Relaxed point defects in TaLi3O4 (I-43m)

Each is one defect in a periodic cell, named by the atoms that it adds and removes. Nearby atoms may have rearranged, and its site needn't be the most stable one. Unless it was free, the lattice is the bulk crystal's, which may come from another functional.

One Ta vacancy (Li48O64Ta15, net moment 1 μB), relaxed in r2SCAN:
127
Lattice="8.4045 8.4045 0 0 -8.4045 8.4045 8.4045 0 -8.4045" pbc="T T T"
Li 11.674 3.269 -7.568
Li 13.709 5.305 -7.516
Ta 15.71 7.306 -7.212
O 9.947 1.543 -6.835
Ta 13.787 3.03 -5.376
Ta 11.434 5.383 -5.376
O 7.452 -0.953 -5.321
Li 15.914 5.203 -5.256
Li 13.608 7.509 -5.256
Li 11.763 0.797 -5.152
O 11.656 3.252 -5.156
Li 9.202 3.359 -5.152
Li 9.392 -1.226 -5.087
Li 7.179 0.987 -5.087
O 13.544 5.139 -5.139
Li 7.389 -1.015 -3.327
O 13.533 3.245 -3.262
O 11.649 5.128 -3.262
O 7.239 -3.184 -3.16
Li 9.246 -3.238 -3.169
O 5.221 -1.166 -3.16
Li 11.587 -0.892 -3.166
Li 5.167 0.841 -3.169
O 11.521 1.137 -3.221
O 9.542 3.117 -3.221
Li 15.925 3.131 -3.17
Li 7.512 3.182 -3.166
Li 11.535 7.52 -3.17
Li 13.699 0.868 -3.112
Li 9.272 5.295 -3.112
O 9.435 -1.025 -3.049
O 7.379 1.031 -3.049
Li 9.442 1.038 -2.964
Ta 11.421 3.017 -3.039
Ta 13.781 5.376 -3.001
Ta 9.576 -1.203 -1.177
Ta 7.202 1.171 -1.177
O 11.548 3.143 -1.173
Li 9.438 -5.258 -1.064
O 5.214 -3.19 -1.141
Li 3.146 1.034 -1.064
O 13.759 1.037 -1.079
Ta 15.688 1.158 -1.119
O 9.442 5.355 -1.079
Ta 9.563 7.284 -1.119
O 7.425 -5.363 -0.972
Li 7.404 -3.407 -0.967
O 9.444 -3.069 -1.004
O 3.041 -0.979 -0.972
Li 4.997 -1 -0.967
O 11.443 -1.042 -1.036
Li 13.546 -1.006 -0.987
O 9.332 0.928 -0.962
O 5.336 1.04 -1.004
Li 11.792 0.998 -0.998
O 7.363 3.038 -1.036
Li 9.403 3.387 -0.998
Li 7.398 5.141 -0.987
Li 11.595 -3.176 -0.872
O 7.451 -0.953 -0.943
Li 13.624 3.127 -0.874
Li 5.228 3.19 -0.872
Li 11.532 5.22 -0.874
O 7.262 -7.482 0.921
Li 5.194 -3.211 0.859
O 0.923 -1.143 0.921
O 9.335 -0.968 0.935
O 7.436 0.93 0.935
Li 11.571 3.166 0.857
Li 11.802 -1.011 1.01
O 11.438 1.022 1.029
Li 13.583 0.965 0.975
O 9.427 3.034 1.029
Li 7.394 3.398 1.01
Li 9.37 5.178 0.975
Li 7.361 -5.338 1.055
O 7.387 -3.064 1.054
Li 9.445 -3.035 1.05
O 13.778 -1.073 1.069
Li 3.067 -1.043 1.055
O 5.34 -1.017 1.054
Li 5.369 1.041 1.05
O 7.331 5.374 1.069
O 9.629 -5.597 1.225
O 5.217 -5.245 1.161
O 3.159 -3.187 1.161
O 11.555 -3.169 1.155
Ta 7.206 -1.198 1.173
O 2.808 1.224 1.225
Ta 9.575 1.17 1.178
O 5.235 3.15 1.155
Ta 5.361 -5.385 3.023
Ta 3.019 -3.044 3.023
O 7.361 -1.043 3.043
O 9.427 1.023 3.041
O 9.552 -3.165 3.138
O 5.239 1.147 3.138
O 5.209 -7.252 3.197
O 7.252 -5.303 3.155
O 1.153 -3.196 3.197
Li 7.498 -3.151 3.187
O 3.101 -1.152 3.155
O 11.569 -1.16 3.173
Li 5.253 -0.906 3.187
Li 11.572 0.856 3.185
O 7.245 3.165 3.173
Li 9.26 3.168 3.185
O 3.248 -5.156 3.259
O 5.138 -3.266 3.251
Li 9.404 -1.014 3.39
Li 7.39 0.999 3.39
O 5.14 -5.148 5.147
O 3.256 -3.265 5.147
Li 7.399 -1.005 5.122
O 3.167 -7.252 5.237
O 1.152 -5.238 5.237
O 7.238 -3.187 5.217
O 5.218 -1.166 5.217
Li 9.373 0.969 5.184
Ta 3.018 -5.386 5.375
Ta 5.376 -3.029 5.391
O 9.442 -1.084 5.36
O 7.32 1.038 5.36
O 0.914 -7.49 7.261
O 3.147 -5.257 7.256
O 5.229 -3.176 7.253
O 7.428 -0.976 7.445
